Relaxed structures: AuSn4 with Pt on 1 of 4 Au sites and Pb on 8 of 16 Sn sites

The cell and atoms relaxed within their starting symmetry. The learned potential PET-MAD chose the sites of any additives.

The crystal (Au3Pb8PtSn8), relaxed in r2SCAN:
20
Lattice="6.8971 0.019 -0.0041 3.2868 8.9487 0.0292 3.254 -1.1536 8.7918" pbc="T T T"
Au 8.455 4.551 0.039
Au 10.089 8.954 0.081
Pb 2.448 1.601 0.196
Pb 8.011 7.186 1.423
Sn 3.943 4.539 1.762
Sn 4.864 7.451 1.788
Sn 7.843 3.926 2.739
Pb 6.411 1.084 2.848
Sn 3.244 1.401 3.264
Sn 9.418 6.653 4.211
Au 8.4 -0.539 4.431
Pt 10.108 3.983 4.394
Pb 5.759 5.465 4.545
Pb 8.076 2.224 5.763
Pb 4.102 -0.59 6.012
Sn 4.891 2.487 6.053
Sn 9.995 4.933 7.049
Sn 11.084 7.788 7.146
Pb 6.86 5.131 7.594
Pb 9.226 1.725 8.741
